Relaxed crystal structures

BaGd2F8 (C2/m), relaxed in r2SCAN:
{"group": "C2/m", "cell": {"a": 7.082, "b": 10.628, "c": 4.317, "beta": 100.42}, "sites": [["Ba", "2a", 0, 0, 0], ["Gd", "4h", 0, 0.3236, 0.5], ["F", "4g", 0, 0.2549, 0], ["F", "4i", 0.3877, 0, 0.2164], ["F", "8j", 0.187, 0.1384, 0.5637]]}

BaSc2F8 (Cmmm), relaxed in r2SCAN:
{"group": "Cmmm", "cell": {"a": 13.034, "b": 7.806, "c": 4.02}, "sites": [["Ba", "2a", 0, 0, 0], ["Sc", "4f", 0.25, 0.25, 0.5], ["F", "4e", 0.25, 0.25, 0], ["F", "4h", 0.2926, 0, 0.5], ["F", "8q", 0.1046, 0.1709, 0.5]]}
